Relaxed surfaces of Mo2ZnN (P63/mmc)

Miller indices refer to the conventional cell with roughly a = 2.8 Å, c = 14.4 Å. A slab's termination, or an adsorbate's site, needn't be the most stable one. Unless it was free, the lattice is the bulk crystal's, which may come from another functional.

A (0001) slab (4 Mo, 2 N and 2 Zn atoms), relaxed in PBEsol with the first 3 atoms held:
8
Lattice="2.8191 0 0 -1.4095 2.4414 0 0 0 26.8071" pbc="T T F"
N 0 1.628 10.909
Mo 1.41 0.814 12.28
Zn 0 0 14.527
Zn 0 0 7.353
Mo 1.41 0.814 9.55
Mo 0 1.628 16.78
N 1.41 0.814 18.157
Mo 0 1.628 19.496

A (10-10) slab (20 Mo, 10 N and 10 Zn atoms), relaxed in PBEsol:
40
Lattice="2.8191 0 0 0 14.4748 0 0 0 27.6007" pbc="T T F"
N 1.41 3.619 7.604
Mo 0 2.303 8.322
Mo 0 4.934 8.322
Zn 1.41 0.002 8.886
Zn 1.41 7.236 8.886
Mo 0 9.4 9.808
Mo 0 12.313 9.808
N 0 3.619 9.915
N 1.41 10.856 10.014
Mo 1.41 2.235 10.714
Mo 1.41 5.002 10.714
Zn 0 0.029 11.415
Zn 0 7.209 11.415
Mo 1.41 9.492 12.038
Mo 1.41 12.22 12.038
N 1.41 3.619 12.338
N 0 10.856 12.846
Mo 0 2.232 13.119
Mo 0 5.005 13.119
Zn 1.41 0 13.8
Zn 1.41 7.237 13.8
Mo 0 9.47 14.482
Mo 0 12.243 14.482
N 0 3.619 14.755
N 1.41 10.856 15.262
Mo 1.41 2.255 15.563
Mo 1.41 4.983 15.563
Zn 0 7.266 16.186
Zn 0 14.446 16.186
Mo 1.41 9.472 16.887
Mo 1.41 12.24 16.887
N 1.41 3.619 17.587
N 0 10.856 17.686
Mo 0 2.162 17.792
Mo 0 5.075 17.792
Zn 1.41 7.239 18.715
Zn 1.41 14.473 18.715
Mo 0 9.541 19.279
Mo 0 12.172 19.279
N 1.41 10.856 19.997

A (20-21) slab (36 Mo, 18 N and 18 Zn atoms), relaxed in PBEsol with the first 29 atoms held:
72
Lattice="2.8191 0 0 1.4095 29.0524 0 0 0 26.9464" pbc="T T F"
Mo 2.819 23.602 11.432
Zn 2.819 6.802 11.649
Mo 1.41 16.322 11.635
Mo 2.819 26.334 11.662
Mo 1.41 19.054 11.865
N 1.41 3.127 12.155
Zn 2.819 14.013 12.257
N 1.41 24.899 12.358
Mo 1.41 8.973 12.648
Mo 2.819 1.693 12.851
Mo 1.41 11.705 12.879
Zn 2.819 21.225 12.865
Mo 2.819 4.425 13.082
N 1.41 17.551 13.372
Zn 2.819 28.437 13.473
N 2.819 10.271 13.575
Mo 1.41 23.397 13.865
Zn 1.41 6.596 14.081
Mo 2.819 16.116 14.068
Mo 1.41 26.129 14.095
Mo 2.819 18.849 14.298
N 2.819 2.922 14.588
Zn 1.41 13.808 14.69
N 2.819 24.694 14.791
Mo 2.819 8.768 15.081
Mo 1.41 1.488 15.284
Mo 2.819 11.5 15.312
Zn 1.41 21.02 15.298
Mo 1.41 4.22 15.514
N 1.41 3.548 7.466
Mo 2.819 2.181 8.072
Mo 2.819 4.791 8.307
N 1.41 17.916 8.624
N 2.819 25.273 8.649
Zn 2.819 28.874 8.563
Zn 1.41 7.039 9.18
Mo 1.41 23.949 9.212
Mo 2.819 16.559 9.263
Mo 1.41 26.578 9.294
Mo 2.819 19.176 9.464
N 2.819 3.336 9.774
Zn 1.41 14.199 9.758
N 1.41 10.571 10.119
Mo 2.819 9.165 10.298
Zn 1.41 21.417 10.295
Mo 1.41 1.873 10.457
Mo 2.819 11.924 10.528
Mo 1.41 4.662 10.694
N 2.819 17.753 10.945
Zn 1.41 28.655 11.049
Zn 1.41 28.192 15.86
N 1.41 10.064 15.992
Mo 2.819 23.148 16.251
Zn 2.819 6.431 16.409
Mo 1.41 15.867 16.435
Mo 2.819 25.922 16.502
Mo 1.41 18.622 16.63
N 2.819 17.215 16.84
Zn 2.819 13.594 17.21
N 1.41 24.462 17.183
Mo 1.41 8.596 17.521
Mo 2.819 1.098 17.661
Mo 1.41 11.23 17.684
Zn 2.819 20.743 17.741
Mo 2.819 3.774 17.772
N 1.41 2.399 18.254
N 2.819 9.897 18.326
Zn 1.41 5.968 18.503
Zn 2.819 27.913 18.45
Mo 1.41 22.973 18.627
Mo 1.41 25.573 18.901
N 2.819 24.203 19.491

A (10-11) slab (40 Mo, 20 N and 20 Zn atoms), relaxed in PBEsol:
80
Lattice="2.8191 0 0 0 29.3586 0 0 0 26.6169" pbc="T T F"
Zn 0 7.152 7.638
N 1.41 3.263 7.662
N 0 18.043 7.709
N 1.41 25.382 8.137
Mo 0 1.899 8.215
Mo 1.41 16.646 8.243
N 0 10.694 8.401
Zn 1.41 28.947 8.444
Mo 0 4.499 8.546
Mo 1.41 9.279 8.5
Zn 0 14.305 8.48
Mo 1.41 19.219 8.643
Mo 0 24.09 8.78
Mo 1.41 11.996 8.943
Mo 0 26.675 8.862
Zn 0 21.392 9.535
Zn 1.41 6.618 9.747
N 0 2.907 9.986
N 1.41 17.685 10.016
Mo 1.41 1.409 10.6
Mo 0 16.183 10.605
Mo 0 8.812 10.757
Mo 1.41 4.193 10.949
Zn 1.41 13.867 10.948
Mo 1.41 23.361 10.931
Mo 0 18.94 11.037
Zn 0 28.436 10.97
Mo 1.41 26.011 11.13
Mo 0 11.472 11.216
N 1.41 10.009 11.82
N 0 24.619 11.893
Zn 0 6.328 12.028
Zn 1.41 20.978 12.186
N 1.41 2.569 12.358
N 0 17.302 12.405
Mo 0 1.091 12.996
Mo 1.41 15.798 12.98
Mo 1.41 8.393 13.19
Mo 0 3.869 13.311
Zn 0 13.461 13.308
Mo 0 23.053 13.306
Zn 1.41 28.14 13.308
Mo 1.41 18.529 13.427
Mo 1.41 11.125 13.637
Mo 0 25.831 13.621
N 0 9.62 14.212
N 1.41 24.353 14.259
Zn 1.41 5.944 14.431
Zn 0 20.594 14.588
N 0 2.303 14.724
N 1.41 16.913 14.797
Mo 0 15.45 15.401
Mo 1.41 0.911 15.487
Mo 0 7.982 15.579
Zn 0 27.845 15.647
Mo 1.41 3.562 15.686
Zn 1.41 13.055 15.669
Mo 1.41 22.73 15.667
Mo 0 18.111 15.859
Mo 0 10.74 16.012
Mo 1.41 25.513 16.017
N 1.41 9.237 16.601
N 0 24.016 16.631
Zn 1.41 20.305 16.87
Zn 0 5.53 17.082
Mo 1.41 14.927 17.674
Mo 0 0.248 17.755
Mo 0 2.832 17.837
Mo 1.41 7.704 17.974
Zn 0 12.618 18.137
Mo 1.41 17.644 18.116
Mo 0 22.423 18.071
N 0 16.229 18.216
Zn 1.41 27.334 18.173
Mo 1.41 10.277 18.374
Mo 0 25.024 18.402
N 1.41 1.541 18.48
N 0 8.879 18.907
Zn 0 19.77 18.979
N 1.41 23.659 18.955
